Relaxed structures: Aem2 Bi2TeO5(100) on P4/nmm BiOCl(001)

1 cell of Bi2TeO5(100) on 3 of BiOCl(001), with [001] along [110]; the film is strained by +0.5% and +0.2% in the plane and +0.0% along its normal. The learned potential PET-MAD placed the film on the substrate, for up to three pairs of terminations. DFT then relaxed up to 6 Å on each side of the interface, with the rest of the substrate held and the rest of the film rigid, and the same atoms of each slab alone.

The interface (34 Bi, 18 Cl, 58 O and 8 Te atoms), relaxed in r2SCAN+rVV10:
118
Lattice="3.8929 3.8929 0 -7.7858 3.8929 0 0 0 57.6" pbc="T T F"
Cl -5.84 3.897 6.947
Cl -1.947 3.897 6.947
Cl 1.946 3.897 6.947
Bi -0.005 1.946 8.322
Bi -3.898 5.839 8.322
Bi -0.005 5.839 8.322
O -0.001 0.004 9.577
O -1.948 1.949 9.575
O 1.945 1.949 9.575
O -3.894 3.897 9.577
O -0.001 3.897 9.577
O -1.948 5.842 9.575
Bi -5.841 3.897 10.825
Bi -1.949 3.898 10.825
Bi 1.944 3.898 10.825
Cl -3.893 1.946 12.165
Cl 0 1.947 12.165
Cl -3.893 5.839 12.165
Cl -5.839 3.893 14.339
Cl -1.947 3.893 14.339
Cl 1.947 3.893 14.339
Bi -3.893 1.946 15.67
Bi 0 1.947 15.67
Bi -3.893 5.839 15.67
O 0 0 16.928
O -1.947 1.946 16.928
O 1.947 1.947 16.928
O -3.893 3.893 16.928
O 0 3.893 16.928
O -1.947 5.839 16.928
Bi -5.839 3.893 18.186
Bi -1.947 3.893 18.186
Bi 1.947 3.893 18.186
Cl -3.893 1.946 19.516
Cl 0 1.947 19.516
Cl -3.893 5.839 19.516
Cl -5.839 3.893 21.691
Cl -1.947 3.893 21.691
Cl 1.947 3.893 21.691
Bi -3.877 1.939 23.022
Bi 0.003 1.95 23.035
Bi -3.897 5.848 23.017
O 0.004 0.004 24.285
O -1.939 1.942 24.282
O 1.952 1.959 24.287
O -3.893 3.895 24.261
O 0.009 3.891 24.285
O -1.946 5.838 24.261
Bi -5.831 3.889 25.506
Bi -1.944 3.902 25.51
Bi 1.956 3.89 25.568
Cl -0.041 5.84 26.824
Cl 0.018 1.978 26.896
Cl -3.857 5.83 26.868
O 2.229 3.794 29.184
O -3.047 2.46 29.803
Te 0.02 0.235 29.934
Bi 0.074 4.191 29.853
Te -3.775 4.153 30.089
O -2.15 5.075 30.209
O -0.128 1.956 30.646
O -4.065 7.139 31.564
O -4.164 3.934 31.898
O 0.48 4.375 31.872
Bi -2.269 2.1 32.791
Bi 1.843 2.341 32.944
Bi -2.08 6.084 33.02
O 2.094 4.249 34.006
O -3.943 2.274 34.097
O -6.091 4.005 34.22
O -4.155 5.948 34.195
O 0.153 2.294 34.431
O -1.99 4.331 34.401
Bi -0.062 0.337 35.475
Bi -3.973 4.144 35.458
Bi -0.213 4.055 35.605
O -1.529 2.624 36.611
O -6 5.07 36.92
O -3.004 5.888 36.94
O -4.229 2.417 37.677
O 1.506 3.87 37.658
Te 1.932 2.237 38.458
Te -2.023 6.191 38.488
Bi -2.075 2.176 38.556
O 0.248 1.814 39.184
O -1.939 4.45 39.184
O -3.877 2.508 40.789
O 2.19 3.749 40.764
Bi -0.129 4.127 41.412
Te -0.024 0.29 41.498
Te -3.962 4.251 41.478
O -0.447 1.927 42.291
O -2.276 4.37 42.29
O -4.946 3.954 43.022
O -4.057 7.025 43.041
O 0.411 4.57 43.361
Bi -2.157 2.109 44.343
Bi 1.881 2.288 44.464
Bi -2.03 6.092 44.483
O -3.944 2.377 45.536
O 2.099 4.239 45.517
O -6.091 4.005 45.745
O -4.155 5.948 45.721
O -1.99 4.331 45.926
O 0.153 2.294 45.956
Bi -0.07 0.328 47.007
Bi -3.977 4.15 46.974
Bi -0.196 4.078 47.114
O -1.525 2.66 48.142
O -3.108 6.012 48.43
O -6.011 5.006 48.462
O -4.264 2.177 49.121
O 1.718 3.862 49.127
Te 1.88 2.198 49.983
Te -2.05 6.157 49.963
Bi -2.019 2.237 50.079
O -2.22 4.415 50.641
O 0.152 1.946 50.668

The strained slab of Aem2 Bi2TeO5(100) alone (16 Bi, 40 O and 8 Te atoms), relaxed in r2SCAN+rVV10:
64
Lattice="3.8929 3.8929 0 -7.7858 3.8929 0 0 0 34.56" pbc="T T F"
O 2.124 3.948 6.611
O -4.141 2.481 6.652
Bi -0.047 4.194 7.195
Te -0.041 0.27 7.281
Te -3.975 4.221 7.305
O -0.173 1.937 8.115
O -2.307 4.128 8.149
O -5.049 4.092 8.816
O -4.058 6.991 8.802
O 0.446 4.612 9.127
Bi -2.122 2.147 10.147
Bi 1.887 2.303 10.254
Bi -2.012 6.115 10.28
O -3.916 2.413 11.304
O 2.113 4.267 11.327
O -6.073 4.021 11.533
O -4.136 5.964 11.508
O 0.171 2.31 11.743
O -1.971 4.347 11.713
Bi -0.044 0.352 12.787
Bi -3.955 4.159 12.771
Bi -0.194 4.071 12.918
O -1.511 2.64 13.924
O -5.981 5.086 14.233
O -2.985 5.903 14.253
O -4.211 2.433 14.989
O 1.524 3.886 14.97
Te 1.95 2.253 15.771
Te -2.005 6.207 15.8
Bi -2.057 2.192 15.869
O 0.266 1.829 16.497
O -1.921 4.466 16.496
O -3.859 2.524 18.102
O 2.208 3.765 18.077
Bi -0.111 4.143 18.724
Te -0.006 0.306 18.81
Te -3.944 4.267 18.791
O -0.429 1.943 19.603
O -2.258 4.386 19.602
O -4.928 3.97 20.335
O -4.039 7.041 20.354
O 0.429 4.585 20.674
Bi -2.138 2.124 21.655
Bi 1.899 2.304 21.776
Bi -2.012 6.107 21.796
O -3.925 2.393 22.849
O 2.117 4.255 22.829
O -4.136 5.964 23.033
O -6.073 4.021 23.058
O -1.971 4.347 23.239
O 0.171 2.31 23.269
Bi -0.052 0.344 24.32
Bi -3.958 4.166 24.287
Bi -0.178 4.094 24.427
O -1.507 2.676 25.454
O -3.09 6.028 25.743
O -5.993 5.022 25.774
O -4.246 2.192 26.434
O 1.736 3.878 26.44
Te 1.898 2.214 27.295
Te -2.032 6.173 27.275
Bi -2.001 2.253 27.392
O 0.17 1.962 27.981
O -2.202 4.431 27.953
